Relaxed point defects in Y4Ga2N (I4/mmm)

Each is one defect in a periodic cell, named by the atoms that it adds and removes. Nearby atoms may have rearranged, and its site needn't be the most stable one. Unless it was free, the lattice is the bulk crystal's, which may come from another functional.

One Ga vacancy (Ga15N8Y32), relaxed in r2SCAN:
55
Lattice="-9.2795 0 0 4.6398 4.6398 15.15 0 18.559 30.2999" pbc="T T T"
Y -6.787 2.493 4.983
Y -2.493 2.493 4.983
N -6.967 2.313 7.456
N -2.313 2.313 7.456
Y 0 2.344 7.505
Y -6.958 4.64 7.636
Y -2.322 4.64 7.636
Ga -4.64 4.64 9.626
Ga 0 4.64 9.596
Y -4.64 4.64 12.582
Y 0 4.64 12.582
Ga -6.96 6.96 13.125
Ga -2.32 6.96 13.125
N 0 4.64 15.145
Y -4.64 6.959 15.155
Y 0 6.957 15.158
Y -6.957 9.28 15.158
Y -2.323 9.28 15.158
N 0 9.28 15.202
Ga -2.342 6.937 17.194
Ga 2.342 6.937 17.194
Y -4.64 9.28 17.733
Y 0 9.28 17.69
Y -7.132 11.427 20.133
Y -2.147 11.427 20.133
Ga -4.64 9.28 20.676
Ga 0 9.28 20.687
N -6.952 11.607 22.606
N -2.327 11.607 22.606
Y -4.64 11.575 22.655
Y 0 11.598 22.786
Ga -4.64 13.919 24.661
Ga 0 13.919 24.746
Y -2.356 11.636 25.33
Y 2.356 11.636 25.33
Y -4.64 13.919 27.699
Y 0 13.919 27.732
Ga -6.96 16.239 28.275
Ga -2.32 16.239 28.275
N 0 13.919 30.295
Y -4.64 16.242 30.308
Y 0 16.24 30.305
Y -6.96 18.559 30.305
Y -2.319 18.559 30.305
N 0 18.559 30.36
Ga -2.298 16.262 32.344
Ga 2.298 16.262 32.344
Y -4.64 18.559 32.883
Y 0 18.559 32.878
Ga -4.64 18.559 35.826
Y -2.344 18.559 37.805
Y 2.344 18.559 37.805
Y -4.64 20.881 37.936
Y -2.284 20.843 40.48
Y 2.284 20.843 40.48

One N vacancy (Ga16N7Y32), relaxed in r2SCAN:
55
Lattice="-9.2795 0 0 4.6398 4.6398 15.15 0 18.559 30.2999" pbc="T T T"
Y -6.941 0 0
N -4.64 0 0
Y -2.338 0 0
Y -6.936 2.343 5.005
Y -2.343 2.343 5.005
N -2.32 2.32 7.575
Y 0 2.326 7.571
N 2.32 2.32 7.575
Y -6.966 4.64 7.579
Y -2.314 4.64 7.579
Ga -4.64 4.64 9.525
Ga 0 4.64 9.603
Y -4.64 4.64 12.353
Y 0 4.64 12.564
Ga -6.943 6.943 13.12
Ga -2.336 6.943 13.12
Y -4.64 6.978 15.15
Y 0 6.963 15.15
Y -6.963 9.28 15.15
N -4.64 9.28 15.15
Y -2.317 9.28 15.15
N 0 9.28 15.15
Ga -2.336 6.943 17.18
Ga 2.336 6.943 17.18
Y -4.64 9.28 17.736
Y 0 9.28 17.723
Y -6.983 11.576 20.155
Y -2.297 11.576 20.155
Ga -4.64 9.28 20.697
Ga 0 9.28 20.702
Y -4.64 11.593 22.721
N -2.32 11.599 22.725
Y 0 11.606 22.729
N 2.32 11.599 22.725
Ga -4.64 13.919 24.748
Ga 0 13.919 24.753
Y -2.343 11.623 25.295
Y 2.343 11.623 25.295
Y -4.64 13.919 27.727
Y 0 13.919 27.714
Ga -6.976 16.255 28.27
Ga -2.304 16.255 28.27
Y -4.64 16.236 30.3
Y 0 16.221 30.3
Ga -2.304 16.255 32.33
Ga 2.304 16.255 32.33
Y -4.64 18.559 32.886
Y 0 18.559 33.096
Ga -4.64 18.559 35.847
Ga 0 18.559 35.924
Y -2.326 18.559 37.871
Y 2.326 18.559 37.871
Y -4.64 20.873 37.879
Y -2.297 20.856 40.445
Y 2.297 20.856 40.445
